Relaxed structures: P-6m2 WC(11-20) on Cm AlGa3N4(010) [wurtzite (11-20)]

4 cells of WC(11-20) on 1 of AlGa3N4(010), with [0001] along [001]; the film is strained by +2.1% and −3.4% in the plane and +0.5% along its normal. The learned potential PET-MAD placed the film on the substrate, for up to three pairs of terminations. DFT then relaxed up to 6 Å on each side of the interface, with the rest of the substrate held and the rest of the film rigid, and the same atoms of each slab alone.

The interface (12 Al, 32 C, 36 Ga, 48 N and 32 W atoms), relaxed in r2SCAN+rVV10:
160
Lattice="5.4754 0 0 0.0009 10.2742 0 0 0 43.2" pbc="T T F"
N 0.877 0.645 6.997
N 0.904 5.853 7.04
N 2.756 3.216 7.105
N 2.712 8.364 7.053
Ga 2.538 5.029 7.247
Ga 2.558 10.172 7.25
Ga 1.083 2.449 7.262
Al 1.093 7.612 7.281
Ga 5.45 0.002 8.566
N 3.646 0.691 8.606
Al 3.665 2.589 8.598
N 5.436 3.203 8.616
Ga 5.462 5.155 8.566
N 3.65 5.781 8.608
Ga 3.67 7.72 8.577
N 0.036 8.324 8.631
Ga 2.737 0.014 10.223
N 0.9 0.633 10.186
Ga 0.919 2.582 10.224
N 2.783 3.173 10.205
Ga 2.731 5.136 10.217
N 0.909 5.814 10.192
Al 0.922 7.716 10.223
N 2.714 8.336 10.199
N 3.658 0.689 11.78
Al 3.653 2.587 11.78
N 5.441 3.205 11.78
Ga 0.01 5.158 11.78
N 3.652 5.774 11.78
Ga 3.652 7.718 11.78
N 0.042 8.312 11.78
Ga 0.001 10.273 11.78
Ga 2.747 0.021 13.361
N 0.914 0.637 13.361
Ga 0.914 2.581 13.361
N 2.779 3.175 13.361
Ga 2.738 5.136 13.361
N 0.921 5.827 13.361
Al 0.916 7.724 13.361
N 2.704 8.342 13.361
N 3.658 0.689 14.942
Al 3.653 2.587 14.942
N 5.441 3.205 14.942
Ga 0.01 5.158 14.942
N 3.652 5.774 14.942
Ga 3.652 7.718 14.942
N 0.042 8.312 14.942
Ga 0.001 10.273 14.942
Ga 2.747 0.021 16.522
N 0.914 0.637 16.522
Ga 0.914 2.581 16.522
N 2.779 3.175 16.522
Ga 2.738 5.136 16.522
N 0.921 5.827 16.522
Al 0.916 7.724 16.522
N 2.704 8.342 16.522
N 3.658 0.689 18.103
Al 3.653 2.587 18.103
N 5.441 3.205 18.103
Ga 0.01 5.158 18.103
N 3.652 5.774 18.103
Ga 3.652 7.718 18.103
N 0.042 8.312 18.103
Ga 0.001 10.273 18.103
Ga 2.748 0.028 19.692
N 0.92 0.651 19.656
Ga 0.923 2.588 19.677
N 2.783 3.183 19.69
Ga 2.741 5.145 19.696
N 0.929 5.836 19.657
Al 0.924 7.733 19.677
N 2.713 8.349 19.684
Ga 5.468 0.032 21.233
N 5.444 3.251 21.249
Ga 0.008 5.193 21.234
N 0.035 8.359 21.244
N 3.663 0.689 21.284
Al 3.669 2.584 21.266
N 3.66 5.777 21.291
Ga 3.663 7.717 21.26
N 0.971 0.746 22.686
N 0.993 5.923 22.683
Ga 0.966 2.72 22.795
Al 0.957 7.827 22.788
N 2.744 8.329 22.834
N 2.832 3.149 22.857
Ga 2.763 5.095 22.882
Ga 2.757 10.258 22.869
Ga 0.361 0.833 24.468
Al 3.523 2.402 24.499
Ga 0.391 5.982 24.481
Ga 3.494 7.559 24.485
N 0.081 7.933 24.537
N 5.452 2.78 24.561
N 3.23 0.53 24.65
N 3.209 5.625 24.666
C 0.312 3.118 26.047
C 0.324 8.266 26.038
C 3.07 3.146 26.203
W 1.749 4.744 26.186
W 4.443 4.758 26.184
C 3.079 8.287 26.214
W 1.75 9.896 26.169
W 4.44 9.899 26.182
W 1.701 2.184 27.531
W 1.705 7.322 27.531
C 0.347 0.465 27.566
C 3.08 0.5 27.576
W 4.443 2.197 27.552
C 0.348 5.604 27.574
C 3.085 5.638 27.579
W 4.451 7.332 27.555
C 0.343 3.042 29
C 3.075 3.044 29.006
W 4.451 4.75 29.035
W 1.712 4.752 29.027
C 0.346 8.18 29.001
C 3.077 8.181 29.005
W 1.712 9.889 29.024
W 4.451 9.887 29.033
C 0.344 0.47 30.473
C 3.08 0.478 30.476
W 1.71 2.181 30.461
W 4.45 2.182 30.462
C 0.345 5.608 30.475
C 3.08 5.616 30.477
W 1.711 7.319 30.461
W 4.451 7.321 30.462
C 0.34 3.033 31.924
C 3.078 3.033 31.924
W 1.713 4.745 31.925
W 4.45 4.745 31.925
C 0.341 8.17 31.924
C 3.079 8.17 31.924
W 1.713 9.882 31.925
W 4.451 9.882 31.925
C 0.342 0.466 33.375
C 3.079 0.466 33.375
W 1.713 2.187 33.378
W 4.45 2.187 33.378
C 0.342 5.603 33.375
C 3.08 5.603 33.375
W 1.713 7.324 33.378
W 4.451 7.324 33.378
C 0.343 3.048 34.85
C 3.081 3.048 34.85
C 0.344 8.185 34.85
C 3.081 8.185 34.85
W 1.714 4.755 34.879
W 4.452 4.755 34.879
W 1.714 9.892 34.879
W 4.452 9.892 34.879
C 0.344 0.59 36.145
C 3.082 0.59 36.145
C 0.345 5.727 36.145
C 3.082 5.727 36.145
W 1.714 2.075 36.189
W 4.452 2.075 36.189
W 1.714 7.213 36.189
W 4.452 7.213 36.189

The strained slab of P-6m2 WC(11-20) alone (32 C and 32 W atoms), relaxed in r2SCAN+rVV10:
64
Lattice="5.4754 0 0 0.0009 10.2742 0 0 0 23.04" pbc="T T F"
W 1.722 4.751 6.526
W 4.46 4.751 6.526
W 1.723 9.888 6.526
W 4.461 9.888 6.526
C 0.354 3.258 6.586
C 3.091 3.258 6.586
C 0.354 8.395 6.585
C 3.092 8.395 6.585
C 0.353 0.587 7.883
C 3.091 0.587 7.883
W 1.722 2.281 7.883
W 4.46 2.281 7.883
C 0.354 5.725 7.883
C 3.092 5.725 7.883
W 1.723 7.418 7.883
W 4.461 7.418 7.883
W 1.723 4.85 9.347
W 4.46 4.85 9.347
W 1.723 9.987 9.347
W 4.461 9.987 9.347
C 0.353 3.138 9.35
C 3.091 3.138 9.35
C 0.354 8.275 9.35
C 3.092 8.275 9.35
C 0.354 0.569 10.806
C 3.091 0.569 10.806
W 1.722 2.272 10.799
W 4.46 2.272 10.799
C 0.354 5.707 10.806
C 3.092 5.707 10.806
W 1.723 7.409 10.799
W 4.46 7.409 10.799
C 0.351 3.131 12.253
C 3.089 3.131 12.253
W 1.724 4.842 12.254
W 4.462 4.842 12.254
C 0.352 8.268 12.253
C 3.09 8.268 12.253
W 1.724 9.979 12.254
W 4.462 9.979 12.254
C 0.353 0.563 13.704
C 3.09 0.563 13.704
W 1.724 2.285 13.707
W 4.461 2.285 13.707
C 0.353 5.7 13.704
C 3.091 5.7 13.704
W 1.724 7.422 13.707
W 4.462 7.422 13.707
C 0.354 3.145 15.179
C 3.092 3.145 15.179
W 1.725 4.852 15.207
W 4.463 4.852 15.207
C 0.355 8.282 15.179
C 3.092 8.282 15.179
W 1.726 9.989 15.207
W 4.463 9.989 15.207
C 0.355 0.687 16.474
C 3.093 0.687 16.474
W 1.725 2.173 16.518
W 4.463 2.173 16.518
C 0.356 5.824 16.474
C 3.093 5.824 16.474
W 1.726 7.31 16.518
W 4.463 7.31 16.518
